Relaxed structures: amorphous Ge22As13Se59Te6

A learned potential made each cell by melting and quenching, and DFT then relaxed it at 0 K.

A cell of the glass, with its volume free (As12Ge22Se58Te6), relaxed in r2SCAN+rVV10:
98
Lattice="14.3359 0 0 0 14.3359 0 0 0 14.3359" pbc="T T T"
Ge 9.381 10.593 0.125
Te 7.283 12.092 0.099
Se 12.438 0.816 0.224
Se 0.456 4.691 0.605
Ge 1.474 10.499 0.819
Se 10.623 4.25 0.899
As 12.743 12.923 1.069
Se 8.72 8.659 1.377
Se 6.983 3.418 1.524
Se 3.686 11.177 1.461
Se 4.112 5.929 1.581
Se 10.484 12.212 1.558
Ge 4.081 1.941 1.764
Ge 11.339 2.189 1.849
Se 2.081 0.553 2.051
Se 5.642 0.053 2.173
As 6.352 5.577 2.426
Se 14.176 9.627 2.359
Ge 3.569 13.188 2.748
Se 9.582 1.004 2.787
As 3.513 8.012 2.805
Se 13.181 2.739 3.272
Se 12.741 6.708 3.447
Se 13.287 13.367 3.405
Ge 8.19 2.911 3.693
Ge 4.061 3.203 3.938
Se 5.595 8.454 3.959
Ge 13.292 11.089 3.998
Se 1.928 4.181 4.11
Te 10.638 10.347 4.229
Ge 6.539 1.037 4.403
Ge 12.444 4.586 4.539
Se 9.136 6.484 4.523
Se 5.749 4.731 4.615
Te 6.02 11.556 4.802
Ge 11.123 7.746 4.851
Se 2.381 7.699 4.961
Se 3.627 12.341 5.008
Se 4.455 1.508 5.528
Se 7.36 13.562 5.721
Te 10.206 4.628 5.921
As 4.553 7.45 5.969
Se 14.207 10.706 6.127
As 1.284 3.231 6.216
Se 12.847 0.651 6.434
Se 13.659 4.602 6.549
Se 10.368 11.209 6.635
Se 11.729 7.657 7.145
Se 10.742 1.299 7.24
As 4.393 9.487 7.341
Se 1.855 0.083 7.363
Ge 12.285 9.97 7.364
Se 2.932 4.507 7.519
As 7.309 7.001 7.841
Se 7.349 3.733 8.297
Te 0.806 7.256 8.335
Ge 14.209 0.803 8.37
As 2.227 12.224 8.377
Se 6.495 9.203 8.488
Se 4.606 12.454 8.757
As 5.791 5.448 9.11
Se 14.309 3 9.313
Te 3.259 8.071 9.296
Ge 10.917 0.284 9.413
Ge 2.264 3.592 9.62
Se 9.017 7.003 9.589
Se 12.963 10.334 9.602
Se 6.884 0.667 9.794
Se 9.84 12.564 9.767
Se 13.093 13.833 9.977
Se 3.924 2.008 10.122
Se 13.521 8.064 10.108
Ge 8.083 2.628 10.297
Se 1.774 12.697 10.662
Se 10.295 2.012 10.92
Ge 7.3 6.048 10.973
Se 6.765 11.413 10.963
Ge 4.355 12.259 11.123
Ge 7.993 13.348 11.064
Se 2.233 5.116 11.469
Se 12.781 4.229 12
As 1.616 10.105 11.998
Se 7.726 4.036 12.184
Se 3.988 10.215 12.263
Ge 3.339 1.476 12.372
Se 10.399 9.977 12.4
As 10.516 7.61 12.531
Se 0.99 1.459 12.657
Ge 0.665 3.825 12.731
Se 6.738 7.606 12.7
Se 4.58 13.89 12.899
Se 8.555 13.981 13.33
Se 0.689 11.875 13.411
Se 4.191 3.047 13.989
Se 1.736 8.478 14.01
As 8.632 6.94 14.071
Ge 12.577 5.15 14.18
Se 12.259 7.506 14.168

A cell of the glass, with its volume free (As14Ge22Se60Te6), relaxed in r2SCAN+rVV10:
102
Lattice="14.5877 0 0 0 14.5877 0 0 0 14.5877" pbc="T T T"
Se 5.205 2.827 0.082
Se 12.769 0.871 0.18
Se 3.824 8.517 0.189
Se 9.702 12.482 0.199
Se 2.684 12.422 0.437
As 11.821 3.073 0.531
Se 2.536 5.046 0.499
Ge 9.265 7.258 1.001
Ge 4.148 10.711 1.135
Se 9.574 2.542 1.298
Se 0.302 9.112 1.316
As 3.123 2.901 1.375
Se 6.396 11.411 1.495
Se 10.6 9.041 1.794
Se 13.225 12.193 2.14
Ge 12.973 14.557 2.359
Se 8.761 5.63 2.645
Se 12.557 3.668 2.777
Se 6.953 1.446 2.964
Ge 1.707 9.052 3.213
Ge 10.596 2.514 3.433
Se 3.625 10.433 3.443
Se 3.906 14.347 3.36
Se 4.049 3.737 3.464
Se 0.116 1.128 3.602
Se 2.494 6.853 3.703
Se 7.064 8.456 3.734
As 8.1 14.066 3.668
Se 11.032 0.189 3.864
Ge 4.944 1.716 4.312
Te 1.716 13.975 4.576
As 8.498 6.805 4.719
Se 10.785 7.675 4.752
Se 10.077 11.459 4.851
Se 0.146 9.251 5.008
Se 9.158 3.455 5.143
Se 14.195 5.275 5.221
Se 6.441 11.921 5.481
Ge 1.077 7.127 5.562
Ge 6.636 9.562 5.773
Se 8.252 0.068 5.923
Ge 10.292 9.531 6.145
Se 5.147 5.618 6.204
Se 5.322 2.048 6.617
As 8.527 12.378 6.707
Se 12.483 2.352 6.768
Se 4.566 9.4 6.904
As 3.714 3.823 7.064
Ge 10.424 3.424 7.159
Ge 13.473 4.463 7.295
Se 8.299 9.063 7.404
Se 0.951 1.107 7.596
Ge 4.187 7.192 7.64
Se 12.094 9.508 7.707
Te 1.046 11.553 7.657
Se 11.313 5.686 7.77
Se 1.802 7.037 7.804
Se 11.277 13.417 7.983
Se 4.128 13.805 8.186
Se 8.869 2.447 8.622
Ge 1.798 13.765 8.68
Se 7.479 13.903 9.028
Se 0.368 4.257 9.094
As 12.089 11.455 9.183
Se 2.684 10.466 9.305
Se 4.265 3.861 9.368
As 4.778 11.842 9.373
As 14.394 1.95 9.582
Ge 9.609 13.483 9.75
Te 4.912 6.498 10.076
Ge 11.261 5.733 10.249
Se 8.966 6.262 10.361
Se 10.006 11.227 10.399
As 2 1.661 10.773
Ge 9.821 2.417 10.834
Se 12.739 7.495 10.886
Se 1.326 13.899 10.998
Se 4.909 9.073 11.099
Se 11.842 3.641 11.192
Te 5.109 0.649 11.426
Se 10.395 0.248 11.567
Te 1.95 6.427 11.571
As 4.572 12.701 11.77
Se 6.803 11.712 12.05
Se 1.313 10.294 12.231
Se 8.176 3.096 12.425
Ge 3.047 8.699 12.498
Ge 8.654 5.414 12.574
Se 8.87 9.217 12.811
Se 1.434 2.513 12.92
Ge 3.323 4.143 12.879
Te 14.059 6.541 12.853
Se 12.505 10.313 13.346
Se 6.624 6.274 13.417
As 4.985 0.526 14.047
Se 10.495 5.943 13.976
Ge 7.404 12.482 14.181
As 13.486 12.303 14.305
Se 7.345 0.225 14.407
Ge 10.353 10.252 14.351
As 7.351 8.305 14.465
Ge 0.927 10.925 14.475

A cell of the glass, with its volume free (As12Ge22Se58Te6), relaxed in r2SCAN+rVV10:
98
Lattice="14.3906 0 0 0 14.3906 0 0 0 14.3906" pbc="T T T"
Se 0.742 13.512 0.03
Ge 12.876 14.248 0.141
Ge 1.713 8.78 0.418
Se 13.775 9.3 0.503
As 9.337 12.329 0.466
Se 9.309 1.989 0.603
As 4.635 11.111 1.22
Te 4.929 7.328 1.294
Se 13.863 3.035 1.399
Se 4.204 13.514 1.414
Se 8.225 5.449 1.629
As 14.179 5.391 1.796
Ge 9.804 14.322 1.783
Ge 1.944 13.351 2.129
Se 12.095 0.276 2.311
Ge 8.372 3.229 2.405
Se 2.629 7.741 2.365
Se 12.009 6.316 2.543
Se 6.308 2.068 2.556
Se 10.808 10.888 2.776
Se 6.509 8.426 2.971
Se 1.639 11.378 3.329
Se 13.563 11.368 3.328
Se 1.468 0.785 3.604
Ge 7.595 6.408 3.714
Se 0.76 4.4 3.754
Se 8.578 14.018 3.785
Se 9.879 3.094 4.236
Ge 10.883 5.235 4.36
Te 13.751 8.217 4.412
Se 4.068 4.66 4.459
Ge 9.766 12.017 4.474
As 4.991 2.405 4.578
As 13.056 13.309 4.857
Se 9.491 7.045 5.006
Ge 6.151 5.253 5.376
Ge 14.19 5.845 5.419
Se 8.204 10.476 5.49
Se 1.292 9.364 5.772
Se 3.728 12.628 5.793
Ge 1.99 14.248 5.759
Se 4.182 7.961 5.886
Se 6.655 3.05 6.208
Se 12.239 4.747 6.23
Se 11.251 12.545 6.255
Se 6.948 13.987 6.622
Se 0.114 13.148 6.752
Se 2.29 1.913 6.942
Se 6.016 6.976 7.019
Ge 2.215 7.763 7.21
Se 1.202 5.627 7.319
Ge 7.439 11.746 7.299
Se 10.006 1.603 7.773
Se 5.448 10.688 8.118
As 4.306 12.832 8.129
Te 13.13 10.378 8.187
As 4.292 1.723 8.335
Ge 8.341 0.089 8.482
Se 12.909 7.887 8.571
Se 4.328 4.088 8.794
Se 9.016 12.256 9.037
Se 9.167 7.995 9.114
Se 8.087 4.525 9.388
Se 2.269 12.564 9.384
Se 13.023 3.141 9.461
Se 2.458 8.579 9.458
Ge 1.013 10.501 9.496
Ge 11.276 1.579 9.754
As 0.1 1.24 9.857
Se 6.838 0.888 10.116
Se 12.639 14.067 10.162
Ge 11.234 7.752 10.269
Ge 7.957 6.574 10.61
Se 3.551 1.153 10.712
Ge 3.532 3.509 10.938
Ge 7.917 2.798 11.033
Se 5.892 7.648 10.952
As 7.046 9.857 11.055
Se 1.238 4.037 11.295
As 11.136 5.487 11.318
Se 5.232 11.362 11.526
Se 10.023 1.925 11.733
As 0.099 7.053 11.708
Se 0.584 11.023 11.786
Se 11.325 9.505 11.867
As 0.931 1.815 12.193
Ge 13.601 9.22 12.505
Se 4.802 4.637 12.6
Se 9.211 6.224 12.598
Se 12.744 5.951 13.057
Te 11.337 12.653 13.181
Te 6.554 2.943 13.266
Se 1.894 6.928 13.255
Te 13.003 2.418 13.429
Se 7.794 9.715 13.383
Ge 6.244 11.498 13.697
Se 7.447 13.537 13.821
Se 2.982 10.603 13.956

A cell of the glass, with its volume free (As14Ge22Se60Te6), relaxed in r2SCAN+rVV10:
102
Lattice="14.5595 0 0 0 14.5595 0 0 0 14.5595" pbc="T T T"
Se 14.318 9.852 0.02
As 1.404 8.187 0.085
Te 9.648 3.435 0.321
Se 8.345 13.448 0.342
Se 4.949 0.605 0.43
Se 13.378 2.905 0.619
Se 5.971 4.538 0.564
Ge 1.016 2.025 0.749
Ge 10.061 11.853 0.825
Se 3.67 9.966 1.009
Se 8.507 6.903 1.078
Se 2.594 3.72 1.212
Ge 1.536 11.356 1.184
Se 12.072 13.151 1.163
Se 11.882 6.015 2.245
As 9.59 5.124 2.333
Te 1.327 0.043 2.452
Se 1.162 7.571 2.476
Ge 13.075 4 2.725
Ge 8.213 14.068 2.694
Ge 5.063 0.841 2.792
Ge 3.302 8.479 2.799
Se 4.876 6.733 2.901
As 9.135 10.771 2.883
Se 10.771 9.078 3.167
Se 8.601 1.766 3.442
Se 6.418 2.699 3.481
As 12.2 13.478 3.507
Se 6.113 13.451 3.632
Se 13.48 11.501 3.837
Se 0.518 4.567 3.9
Se 3.007 1.148 3.97
Se 6.067 9.994 4.139
Se 9.767 12.74 4.202
Se 12.049 2.583 4.302
As 6.623 7.633 4.255
Se 3.806 9.896 4.787
Se 13.189 7.668 5.378
Te 14.471 2.637 5.518
Ge 11.115 8.797 5.545
As 10.282 5.408 5.856
Se 2.016 6.833 5.872
Ge 13.288 11.558 6.198
Se 2.744 3.389 6.532
Se 8.289 4.143 6.475
Se 5.953 7.164 6.496
Se 10.134 0.769 6.591
Ge 3.778 8.086 6.583
Se 9.446 7.553 6.675
Se 11.106 10.82 6.805
Se 13.644 13.835 6.771
Se 6.329 1.11 7.088
Se 0.557 10.483 7.193
As 14.322 8.207 7.481
Se 11.596 4.394 7.657
Ge 9.802 2.839 7.75
Se 6.49 11.847 7.759
Se 3.002 13.969 7.799
Ge 11.773 14.497 8.086
Ge 3.162 1.731 8.287
As 1.608 4.588 8.323
Ge 5.363 13.841 8.291
Se 3.417 9.366 8.531
As 5.469 2.267 9.039
Se 12.397 8.612 8.972
Se 12.847 1.688 9.222
Se 3.575 5.607 9.361
Ge 5.421 10.412 9.354
Se 10.801 12.879 9.513
Se 1.46 2.55 9.697
Se 6.736 8.496 9.839
Se 9.027 2.29 9.93
As 13.122 6.55 9.99
Te 9.116 9.27 10.085
Se 5.594 0.3 10.432
As 10.896 5.78 10.734
Ge 11.193 2.057 10.859
Te 14.52 13.145 10.865
Se 1.307 8.548 11.061
Se 4.329 11.459 11.128
Ge 2.516 6.486 11.303
As 12.003 12.963 11.588
Se 7.634 5.586 11.798
As 13.653 8.079 11.84
Se 11.985 3.982 11.943
Se 7.934 12.549 12.024
Se 4.38 3.269 12.162
Se 1.122 4.808 12.262
Ge 8.62 10.336 12.45
Se 11.323 0.508 12.619
Se 4.309 7.235 12.644
Se 10.775 7.071 12.799
Ge 5.565 5.216 12.89
Se 1.284 1.318 13.051
Ge 5.793 11.741 13.184
As 0.421 13.644 13.403
Ge 9.085 5.67 13.681
Te 14.181 6.269 13.737
Se 6.864 9.478 13.709
Se 10.676 10.317 13.733
Se 2.437 12.457 13.718
Ge 4.409 2.869 14.516

A cell of the glass, with its volume free (As12Ge22Se58Te6), relaxed in r2SCAN+rVV10:
98
Lattice="14.4013 0 0 0 14.4013 0 0 0 14.4013" pbc="T T T"
Se 3.308 2.769 0.067
Te 5.205 13.192 0.113
Te 5.712 1.861 0.208
Se 13.822 10.14 0.208
Ge 13.525 12.502 0.224
Ge 6.344 7.496 0.616
Se 1.148 13.559 0.795
Se 4.574 6.004 1.048
Se 10.422 9.318 1.743
Ge 9.899 11.62 1.674
Se 8.09 6.386 1.82
Se 6.442 9.587 1.764
Se 11.87 13.151 1.931
Ge 11.769 3.29 2.192
Se 9.017 0.778 2.326
Se 12.081 5.636 2.26
As 13.804 1.845 2.585
As 9.339 3.142 2.703
Se 0.978 3.621 2.655
Ge 8.374 8.555 2.748
As 5.677 1.08 2.802
Se 8.1 12.03 3.233
Se 0.939 7.298 3.275
Se 3.426 0.675 3.507
Se 5.976 3.372 3.558
Ge 14.031 5.376 3.565
Te 13.413 10.93 4.03
Se 2.13 11.685 4.064
As 4.224 12.893 4.305
Ge 8.864 13.964 4.39
Se 13.8 0.992 4.814
Ge 14.034 8.604 4.81
Te 4.452 7.059 4.898
Ge 10.968 9.96 5.036
Se 9.588 3.225 5.075
Se 8.316 8.675 5.091
Se 11.947 7.672 5.285
Ge 7.278 2.653 5.398
As 6.953 6.63 5.628
Se 7.007 0.295 5.678
Se 10.736 13.521 5.749
Se 13.279 4.806 5.76
Ge 0.126 2.833 6.153
Te 2.694 3.309 6.224
Ge 1.921 10.922 6.338
As 4.194 13.418 6.723
Se 1.123 8.717 6.754
As 1.866 14.263 7.15
Se 6.229 3.568 7.317
Se 4.113 11.091 7.267
Se 7.6 11.424 7.293
Se 11.293 10.197 7.506
Ge 9.91 12.039 7.528
Se 9.68 5.311 7.573
Te 4.016 7.665 7.558
Se 0.513 12.336 7.595
Se 6.609 7.324 7.895
Se 9.501 1.706 8.286
Se 13.711 2.152 8.295
Se 2.468 4.352 8.541
Ge 8.237 3.683 8.554
Se 12.9 6.839 9.216
Se 2.615 0.437 9.373
Ge 1.362 2.444 9.475
Ge 10.908 5.627 9.564
Ge 6.987 11.537 9.598
Se 10.486 13.004 9.636
Ge 8.772 0.179 9.922
Se 6.54 13.865 10.031
Se 5.057 10.423 10.43
Se 11.571 3.599 10.646
Se 7.573 4.156 10.788
Se 9.671 7.141 10.905
Ge 11.892 7.919 11.118
Se 12.165 10.241 11.107
Se 8.487 10.539 11.097
Se 1.312 8.429 11.443
Se 0.929 12.027 11.471
Se 3.966 5.329 11.674
Se 0.975 2.839 11.794
Ge 9.546 3.296 11.794
As 0.329 6.255 12.035
As 3.386 3.011 12.072
Se 9.03 0.985 12.209
Ge 14.231 10.084 12.263
As 6.452 10.172 12.438
Se 3.886 13.918 12.44
Se 6.486 7.728 12.649
Se 12.575 13.639 12.755
Se 12.725 6.957 13.122
Ge 2.286 12.444 13.361
As 3.341 6.801 13.521
Se 9.847 4.239 13.936
Se 9.315 12.221 13.905
Se 11.807 2.899 14.194
Se 1.327 5.748 14.214
Se 3.753 10.817 14.216
As 10.695 14.255 14.154

A cell of the glass, with its volume free (As14Ge22Se60Te6), relaxed in r2SCAN+rVV10:
102
Lattice="14.8174 0 0 0 14.8174 0 0 0 14.8174" pbc="T T T"
Se 9.795 13.788 0.47
Se 1.537 7.055 0.654
Se 12.673 6.302 0.889
Se 6.526 12.827 0.92
Se 13.663 12.562 1.111
Te 8.476 4.445 1.634
Ge 4.446 9.623 1.609
As 2.053 10.25 1.607
Se 2.878 12.547 1.578
Se 5.352 7.454 2.015
Ge 0.941 3.665 2.067
Se 3.182 4.412 2.102
Se 0.826 1.384 2.725
Se 12.077 0.611 2.775
As 5.785 11.48 2.796
Ge 0.582 7.07 2.859
Te 10.906 4.2 3.02
Se 7.809 10.127 3.02
Te 10.648 11.808 3.131
Se 14.02 8.941 3.246
Se 4.299 0.725 3.27
As 12.841 13.159 3.339
Se 14.382 5.01 3.46
Ge 3.794 2.94 3.838
Ge 6.488 8.376 3.89
As 6.577 1.288 4.024
As 1.312 9.913 4.032
Se 6.032 3.657 4.239
Se 2.275 7.703 4.356
Se 7.944 6.711 4.751
Se 9.798 2.835 4.911
Ge 11.574 1.245 4.982
Ge 0.67 1.732 5.073
Se 4.838 9.342 5.294
Ge 10.722 10.238 5.307
Se 3.966 12.727 5.685
As 9.044 13.43 5.738
Se 13.385 2.688 5.784
Se 2.361 3.261 5.75
Se 0.989 14.354 5.888
As 5.918 11.417 6.172
Se 12.971 10.811 6.29
Se 11.246 14.258 6.439
Se 10.744 7.712 6.472
Te 6.636 1.536 6.629
Se 5.033 5.428 7.041
Ge 7.186 6.485 6.986
Se 9.296 11.445 6.981
Se 7.509 14.125 7.514
Se 14.013 7.09 7.621
Ge 12.47 8.91 7.562
Te 11.049 5.452 7.948
Se 8.508 4.809 7.996
Se 7.137 8.613 8.015
As 4.008 13.321 8.031
Se 2.841 8.714 8.171
Ge 0.87 14.591 8.275
Se 5.274 11.33 8.526
As 13.351 2.439 8.739
Ge 3.891 6.65 8.721
Se 2.079 1.739 8.896
Se 11.078 2.418 8.891
Se 1.86 12.56 8.932
Se 13.45 0.032 8.986
Ge 0.981 7.544 9.072
Se 1.961 5.383 9.305
Se 11.822 9.822 9.724
Se 5.489 0.955 10.241
Ge 6.955 7.884 10.249
As 4.746 3.152 10.839
Se 4.987 6.735 10.83
Se 8.965 6.769 10.8
Te 8.787 3.021 11.051
Se 0.54 8.614 11.138
Ge 1.364 1.855 11.181
Ge 13.015 8.6 11.337
Se 14.151 3.133 11.359
Se 7.353 9.833 11.548
Se 7.972 13.452 11.743
Se 12.007 6.467 11.84
As 9.45 8.788 11.941
As 13.183 0.856 12.049
Se 0.616 14.701 12.218
Ge 6.085 14.804 12.329
Se 11.731 13.123 12.369
Se 3.076 2.802 12.524
Ge 6.625 3.321 12.479
Se 4.145 13.465 12.62
Se 10.195 1.988 12.88
Ge 9.725 14.416 12.984
Se 12.743 9.623 13.492
Se 6.664 5.361 13.771
Ge 11.725 7.54 13.963
Se 6.445 1.535 14.072
As 9.052 5.267 14.08
Se 4.659 9.974 14.07
As 14.63 5.971 14.226
Se 12.891 1.191 14.473
Se 9.367 7.796 14.46
Se 0.195 3.648 14.637
Ge 4.524 12.258 14.624
Ge 12.095 13.774 14.671
